Relaxed structures: Fm-3m TiN(100) on Fm-3m Co2MnSn(100)

2 cells of TiN(100) on 1 of Co2MnSn(100), with [010] along [011]; the film is strained by −0.8% and −0.8% in the plane and +0.5% along its normal. The learned potential PET-MAD placed the film on the substrate, for up to three pairs of terminations. DFT then relaxed up to 6 Å on each side of the interface, with the rest of the substrate held and the rest of the film rigid, and the same atoms of each slab alone.

The interface (8 Co, 4 Mn, 12 N, 4 Sn and 12 Ti atoms), relaxed in r2SCAN+rVV10:
40
Lattice="4.197 0 0 0 4.197 0 0 0 36" pbc="T T F"
Mn 0 0 6.575
Sn 2.099 2.099 6.575
Co 2.099 0 8.059
Co 0 2.099 8.059
Sn 0 0 9.543
Mn 2.099 2.099 9.543
Co 2.099 0 11.027
Co 0 2.099 11.027
Mn 0 0 12.513
Sn 2.098 2.098 12.514
Co 2.098 0 13.997
Co 0 2.098 13.997
Sn 0 0 15.464
Mn 2.098 2.098 15.481
Co 2.098 0 16.963
Co 0 2.098 16.963
Ti 2.098 2.098 18.659
Ti 4.196 4.197 18.686
N 4.196 2.098 18.857
N 2.098 4.197 18.857
N 2.097 2.098 20.851
Ti 4.196 2.098 20.902
Ti 2.097 4.196 20.902
N 4.196 4.197 20.854
Ti 2.098 2.098 23.021
N 4.196 2.098 23.036
N 2.097 4.196 23.036
Ti 4.196 4.196 23.02
N 2.099 2.098 25.141
N 0 4.196 25.141
Ti 2.097 0 25.172
Ti 4.196 2.098 25.172
N 0 2.096 27.278
Ti 2.097 2.096 27.257
N 2.098 4.194 27.278
Ti 4.195 4.195 27.257
Ti 0.001 2.096 29.267
Ti 2.099 4.194 29.267
N 0.001 0 29.459
N 2.1 2.098 29.459

The strained slab of Fm-3m TiN(100) alone (12 N and 12 Ti atoms), relaxed in r2SCAN+rVV10:
24
Lattice="4.197 0 0 0 4.197 0 0 0 24" pbc="T T F"
N 2.098 0.001 6.652
N 0 2.1 6.652
Ti 4.197 0.001 6.821
Ti 2.098 2.1 6.821
N 0 0.002 8.799
N 2.098 2.1 8.799
Ti 2.098 0.001 8.864
Ti 0 2.1 8.864
Ti 0 0.002 10.916
Ti 2.098 2.1 10.916
N 2.098 0.002 10.974
N 0 2.1 10.975
N 0.001 0.001 13.048
N 2.099 2.099 13.048
Ti 2.098 0.002 13.078
Ti 4.196 2.1 13.078
Ti 4.196 0 15.164
N 0.001 2.098 15.184
Ti 2.097 2.098 15.164
N 2.099 4.197 15.184
Ti 0.001 2.098 17.173
Ti 2.1 4.196 17.173
N 0.002 0.002 17.365
N 2.1 2.1 17.365

The interface (8 Co, 4 Mn, 12 N, 4 Sn and 12 Ti atoms), relaxed in r2SCAN+rVV10:
40
Lattice="4.197 0 0 0 4.197 0 0 0 38.4" pbc="T T F"
Co 2.099 0 7.635
Co 0 2.099 7.635
Sn 0 0 9.119
Mn 2.099 2.099 9.119
Co 2.099 0 10.603
Co 0 2.099 10.603
Mn 0 0 12.087
Sn 2.099 2.099 12.087
Co 2.099 0 13.583
Co 0 2.099 13.583
Mn 2.099 2.099 15.029
Sn 0 0 15.058
Co 0.001 2.098 16.622
Co 2.099 4.196 16.622
Sn 2.099 2.097 17.956
Mn 0 0 18.07
N 0.001 0 20.207
Ti 2.099 0 20.284
Ti 0 2.098 20.284
N 2.099 2.098 20.291
Ti 0.001 0 22.37
N 2.099 0 22.357
N 0.001 2.098 22.357
Ti 2.099 2.098 22.408
N 0.001 0 24.51
Ti 0.001 2.098 24.494
N 2.099 2.098 24.524
Ti 2.099 4.197 24.494
Ti 0 0 26.645
N 0.002 2.097 26.615
Ti 2.099 2.098 26.645
N 2.1 4.196 26.615
Ti 0 2.096 28.731
Ti 2.098 4.195 28.731
N 2.1 2.096 28.751
N 0.001 4.194 28.751
Ti 2.101 2.096 30.74
Ti 0.002 4.194 30.74
N 2.101 0 30.932
N 0.003 2.098 30.932
